Crystal record: RuCu6Pd2 (Immm)

RuCu6Pd2 was derived from RuPt8 (I4/mmm; itself a constructed crystal) by replacing 25% of the Pt by Pd in an ordered pattern, then replacing Pt by Cu.

Method
We optimised the atoms and lattice with plane-wave r2SCAN in VASP, keeping the symmetry. For comparison we relaxed it with the machine-learned potential PET-OMat-S.

Computing times, on virtual CPUs of a shared Intel Xeon server
Method | k-points | One run
r2SCAN (VASP) | 8×8×8 | 4.9 min on 16 CPUs
PET-OMat-S | n/a | under 1 s on 1 CPU
One run is the wall time to compute the 9-atom cell from scratch, at fixed geometry with those k-points, plus any analysis of its bands, orbitals and charges, which differs between methods.

The cell's proportions changed by 90% as it relaxed. In a related crystal, the formation energy and density of states at E_F still moved on a denser k-mesh. The density of states is a broadened average over interpolated bands, and can be 20% or more from the value at the Fermi level itself.

Structure
The crystal is orthorhombic, Immm (No. 71), with a = 2.633 Å, b = 8.166 Å, c = 10.519 Å. Its sites are Ru 2a (0, 0, 0); Cu 8l (0, 0.336, 0.3265), 4i (0, 0, 0.3288); Pd 4g (0, 0.331, 0).

Properties
Formation energy (eV/atom): r2SCAN gives 0.048, PET-OMat-S gives 0.049
Volume per atom (Å³): r2SCAN gives 12.57, PET-OMat-S gives 12.90
Bulk modulus (GPa): PET-OMat-S gives 165
Density of states at E_F (states/eV per atom): r2SCAN gives 0.52

It has no band gap in r2SCAN, and the states at the Fermi level are mainly Ru d, Cu d and Pd d.

Stability
At 0 K, PET-OMat-S finds no imaginary vibration in a supercell of 72 atoms. In r2SCAN it is unstable against its elements.